Relaxed crystal structures

Ag2MoCl6 (R-3), relaxed in r2SCAN+U+rVV10:
{"group": "R-3", "cell": {"a": 6.518, "c": 16.793}, "sites": [["Ag", "6c", 0, 0, 0.2498], ["Mo", "3a", 0, 0, 0], ["Cl", "18f", 0.0503, 0.3223, 0.0825]]}

NbMoCl6 (P1), relaxed in r2SCAN+U+rVV10:
{"group": "P1", "cell": {"a": 5.905, "b": 5.936, "c": 6.347, "alpha": 71.46, "beta": 80.49, "gamma": 63.11}, "sites": [["Nb", "1a", 0, 0, 0], ["Mo", "1a", 0.7027, 0.7051, 0.9989], ["Cl", "1a", 0.0076, 0.2806, 0.2265], ["Cl", "1a", 0.0289, 0.775, 0.7315], ["Cl", "1a", 0.3452, 0.6147, 0.2267], ["Cl", "1a", 0.3591, 0.0907, 0.77], ["Cl", "1a", 0.6793, 0.9318, 0.2681], ["Cl", "1a", 0.6969, 0.4246, 0.7745]]}

AgPdMoCl6 (P312), relaxed in r2SCAN+U+rVV10:
{"group": "P312", "cell": {"a": 6.357, "c": 5.862}, "sites": [["Ag", "1a", 0, 0, 0], ["Pd", "1d", "1/3", "2/3", 0.5], ["Mo", "1f", "2/3", "1/3", 0.5], ["Cl", "6l", 0.3545, 0.0055, 0.261]]}

AgMoCl6 (C2), relaxed in r2SCAN+U+rVV10:
{"group": "C2", "cell": {"a": 6.638, "b": 10.609, "c": 5.839, "beta": 95.06}, "sites": [["Ag", "2a", 0, 0, 0], ["Mo", "2a", 0, 0.3459, 0], ["Cl", "4c", 0.149, 0.4886, 0.2599], ["Cl", "4c", 0.1536, 0.1743, 0.2395], ["Cl", "4c", 0.2026, 0.8372, 0.2169]]}

AgPdMoCl6 (C2/m), relaxed in r2SCAN+U+rVV10:
{"group": "C2/m", "cell": {"a": 7.468, "b": 21.463, "c": 6.277, "beta": 123.49}, "sites": [["Mo", "4g", 0, 0.0825, 0], ["Pd", "4h", 0, 0.1698, 0.5], ["Ag", "4h", 0, 0.3381, 0.5], ["Cl", "4i", 0.2335, 0, 0.0023], ["Cl", "8j", 0.2184, 0.0831, 0.4729], ["Cl", "8j", 0.2237, 0.1637, 0.9754], ["Cl", "4f", 0.25, 0.25, 0.5]]}

Ag3Pd2Mo2Cl13 (P-1), relaxed in r2SCAN+U+rVV10:
{"group": "P-1", "cell": {"a": 6.391, "b": 6.402, "c": 11.677, "alpha": 94.2, "beta": 80.09, "gamma": 82.73}, "sites": [["Pd", "2i", 0.0813, 0.1456, 0.1899], ["Mo", "2i", 0.5357, 0.0747, 0.3452], ["Ag", "2i", 0.1604, 0.358, 0.9027], ["Ag", "1b", 0, 0, 0.5], ["Cl", "1a", 0, 0, 0], ["Cl", "2i", 0.596, 0.221, 0.5424], ["Cl", "2i", 0.7061, 0.352, 0.2487], ["Cl", "2i", 0.8977, 0.8578, 0.2953], ["Cl", "2i", 0.447, 0.9237, 0.1649], ["Cl", "2i", 0.1798, 0.2921, 0.3833], ["Cl", "2i", 0.2394, 0.439, 0.1037]]}

Pd3Mo2Cl12 (P2/m), relaxed in r2SCAN+U+rVV10:
{"group": "P2/m", "cell": {"a": 5.698, "b": 10.982, "c": 5.978, "beta": 91.92}, "sites": [["Pd", "1a", 0, 0, 0], ["Pd", "2l", 0.5, 0.1741, 0.5], ["Mo", "2i", 0, 0.3334, 0], ["Cl", "2m", 0.2685, 0, 0.3304], ["Cl", "4o", 0.2648, 0.3414, 0.329], ["Cl", "4o", 0.7647, 0.1653, 0.1681], ["Cl", "2n", 0.7735, 0.5, 0.1659]]}

AgPdMoCl6 (P21212), relaxed in r2SCAN+U+rVV10:
{"group": "P2_12_12", "cell": {"a": 5.83, "b": 6.332, "c": 11.042}, "sites": [["Pd", "2a", 0, 0, 0.073], ["Mo", "2b", 0, 0.5, 0.2455], ["Ag", "2b", 0, 0.5, 0.5928], ["Cl", "4c", 0.244, 0.3248, 0.0833], ["Cl", "4c", 0.2345, 0.8231, 0.232], ["Cl", "4c", 0.2413, 0.3494, 0.4019]]}

AgPdMoCl6 (P21212), relaxed in r2SCAN+U+rVV10:
{"group": "P2_12_12", "cell": {"a": 5.76, "b": 6.123, "c": 11.406}, "sites": [["Pd", "2a", 0, 0, 0.0913], ["Mo", "2a", 0, 0, 0.7673], ["Ag", "2b", 0, 0.5, 0.5506], ["Cl", "4c", 0.2622, 0.3332, 0.0722], ["Cl", "4c", 0.2457, 0.8242, 0.2442], ["Cl", "4c", 0.2629, 0.3301, 0.3839]]}
